Relaxed surfaces of TaPt3 (P21/m)

Miller indices refer to the conventional cell with roughly a = 4.9 Å, b = 5.6 Å, c = 9.3 Å, beta = 100.5°. A slab's termination, or an adsorbate's site, needn't be the most stable one. Unless it was free, the lattice is the bulk crystal's, which may come from another functional.

A (001) slab (12 Pt and 4 Ta atoms), relaxed in RPBE:
16
Lattice="4.9544 0 0 0 5.6299 0 0 0 21.8971" pbc="T T F"
Pt 3.323 1.407 7.42
Pt 0.767 0.029 7.466
Pt 0.767 2.786 7.466
Ta 3.335 4.222 7.672
Ta 4.88 1.407 9.686
Pt 2.424 0 9.8
Pt 2.424 2.815 9.8
Pt 4.831 4.222 9.854
Pt 3.339 1.407 12.043
Pt 0.792 0 12.097
Pt 0.792 2.815 12.097
Ta 3.289 4.222 12.211
Ta 4.835 1.407 14.225
Pt 2.448 2.844 14.431
Pt 2.448 5.601 14.431
Pt 4.847 4.222 14.478

A (001) slab with C added as an adsorbate (1 C, 24 Pt and 8 Ta atoms), relaxed in RPBE with the first 16 atoms held:
33
Lattice="4.9544 5.6299 0 -4.9544 5.6299 0 0 0 21.8971" pbc="T T F"
Pt 0.767 2.786 6.216
Pt -4.187 5.659 6.216
Pt 0.767 5.659 6.216
Pt -1.632 7.037 6.17
Pt 3.323 7.037 6.17
Pt 0.767 8.416 6.216
Ta -1.62 4.222 6.422
Ta 3.335 4.222 6.422
Ta -0.074 1.407 8.436
Ta -0.074 7.037 8.436
Pt 2.424 2.815 8.55
Pt -2.531 5.63 8.55
Pt 2.424 5.63 8.55
Pt 2.424 8.445 8.55
Pt -0.123 4.222 8.604
Pt -0.123 9.852 8.604
Pt 0.801 5.62 10.796
Pt -1.611 7.05 10.822
Pt 3.339 7.036 10.787
Pt 0.809 2.823 10.863
Ta -1.674 4.232 10.949
Ta 3.295 4.228 10.918
Pt -4.156 5.622 10.865
Pt 0.777 8.432 10.867
Ta -0.133 1.42 12.993
Ta -0.08 6.95 13.071
Pt -2.467 2.849 13.191
Pt -0.108 4.24 13.208
Pt -2.482 5.606 13.181
Pt 2.394 5.656 13.152
Pt 2.291 2.859 13.274
Pt -0.019 9.989 13.313
C -0.94 8.488 14.179

A (001) slab with C added as an adsorbate (1 C, 24 Pt and 8 Ta atoms), relaxed in RPBE with the first 16 atoms held:
33
Lattice="4.9544 5.6299 0 -4.9544 5.6299 0 0 0 21.8971" pbc="T T F"
Pt 0.767 2.786 6.216
Pt -4.187 5.659 6.216
Pt 0.767 5.659 6.216
Pt -1.632 7.037 6.17
Pt 3.323 7.037 6.17
Pt 0.767 8.416 6.216
Ta -1.62 4.222 6.422
Ta 3.335 4.222 6.422
Ta -0.074 1.407 8.436
Ta -0.074 7.037 8.436
Pt 2.424 2.815 8.55
Pt -2.531 5.63 8.55
Pt 2.424 5.63 8.55
Pt 2.424 8.445 8.55
Pt -0.123 4.222 8.604
Pt -0.123 9.852 8.604
Pt 0.781 2.824 10.834
Pt 0.799 5.654 10.819
Pt -1.637 7.029 10.824
Pt 3.313 7.058 10.794
Pt 0.779 8.481 10.849
Ta -1.668 4.23 10.942
Ta 3.291 4.257 10.939
Pt -4.187 5.662 10.869
Ta -0.063 7.099 12.985
Ta -0.176 1.552 13.072
Pt 2.422 2.907 13.127
Pt -2.495 2.858 13.222
Pt -0.078 4.264 13.182
Pt -2.415 5.685 13.223
Pt 2.38 5.657 13.181
Pt -0.175 9.761 13.415
C -4.146 5.674 14.109

A (001) slab with C added as an adsorbate (1 C, 24 Pt and 8 Ta atoms), relaxed in RPBE with the first 16 atoms held:
33
Lattice="4.9544 5.6299 0 -4.9544 5.6299 0 0 0 21.8971" pbc="T T F"
Pt 0.767 2.786 6.216
Pt -4.187 5.659 6.216
Pt 0.767 5.659 6.216
Pt -1.632 7.037 6.17
Pt 3.323 7.037 6.17
Pt 0.767 8.416 6.216
Ta -1.62 4.222 6.422
Ta 3.335 4.222 6.422
Ta -0.074 1.407 8.436
Ta -0.074 7.037 8.436
Pt 2.424 2.815 8.55
Pt -2.531 5.63 8.55
Pt 2.424 5.63 8.55
Pt 2.424 8.445 8.55
Pt -0.123 4.222 8.604
Pt -0.123 9.852 8.604
Pt 0.793 2.806 10.85
Pt 0.793 5.639 10.85
Pt -1.625 7.028 10.809
Pt 3.329 7.047 10.809
Ta -1.666 4.222 10.893
Pt -4.171 5.623 10.87
Pt 0.784 8.452 10.87
Ta 3.296 4.222 10.958
Ta -0.172 1.423 12.995
Ta -0.172 7.022 12.995
Pt 2.422 2.842 13.183
Pt -0.104 4.222 13.161
Pt 2.422 5.603 13.183
Pt -2.584 5.668 13.277
Pt 2.371 8.406 13.277
Pt -0.197 9.852 13.587
C -3.333 4.222 14.363

A (001) slab with O added as an adsorbate (1 O, 24 Pt and 8 Ta atoms), relaxed in RPBE with the first 16 atoms held:
33
Lattice="4.9544 5.6299 0 -4.9544 5.6299 0 0 0 21.8971" pbc="T T F"
Pt 0.767 2.786 6.216
Pt -4.187 5.659 6.216
Pt 0.767 5.659 6.216
Pt -1.632 7.037 6.17
Pt 3.323 7.037 6.17
Pt 0.767 8.416 6.216
Ta -1.62 4.222 6.422
Ta 3.335 4.222 6.422
Ta -0.074 1.407 8.436
Ta -0.074 7.037 8.436
Pt 2.424 2.815 8.55
Pt -2.531 5.63 8.55
Pt 2.424 5.63 8.55
Pt 2.424 8.445 8.55
Pt -0.123 4.222 8.604
Pt -0.123 9.852 8.604
Pt 0.773 2.815 10.822
Pt -4.182 5.631 10.822
Pt 0.738 5.64 10.839
Pt -1.692 7.038 10.776
Pt 3.294 7.038 10.788
Pt 0.738 8.435 10.838
Ta -1.695 4.239 10.943
Ta 3.26 4.208 10.944
Ta -0.135 1.409 12.947
Pt 2.43 5.586 13.112
Pt 2.43 8.49 13.112
Pt 2.439 2.85 13.156
Pt -0.126 4.161 13.185
Pt -2.515 5.596 13.155
Pt -0.126 9.914 13.185
Ta -0.123 7.037 13.383
O 0.258 7.027 15.087

A (001) slab (24 Pt and 8 Ta atoms), relaxed in RPBE with the first 16 atoms held:
32
Lattice="4.9544 5.6299 0 -4.9544 5.6299 0 0 0 21.8971" pbc="T T F"
Pt 0.767 2.786 6.216
Pt -4.187 5.659 6.216
Pt 0.767 5.659 6.216
Pt -1.632 7.037 6.17
Pt 3.323 7.037 6.17
Pt 0.767 8.416 6.216
Ta -1.62 4.222 6.422
Ta 3.335 4.222 6.422
Ta -0.074 1.407 8.436
Ta -0.074 7.037 8.436
Pt 2.424 2.815 8.55
Pt -2.531 5.63 8.55
Pt 2.424 5.63 8.55
Pt 2.424 8.445 8.55
Pt -0.123 4.222 8.604
Pt -0.123 9.852 8.604
Pt 0.784 2.815 10.845
Pt -4.17 5.63 10.845
Pt 0.785 5.63 10.846
Pt -1.628 7.037 10.798
Pt 3.326 7.037 10.798
Pt 0.785 8.445 10.846
Ta -1.67 4.222 10.961
Ta 3.284 4.222 10.961
Ta -0.121 1.407 12.972
Ta -0.12 7.038 12.971
Pt 2.447 2.846 13.176
Pt -0.109 4.222 13.226
Pt -2.508 5.599 13.176
Pt 2.446 5.599 13.176
Pt 2.446 8.476 13.176
Pt -0.11 9.853 13.226
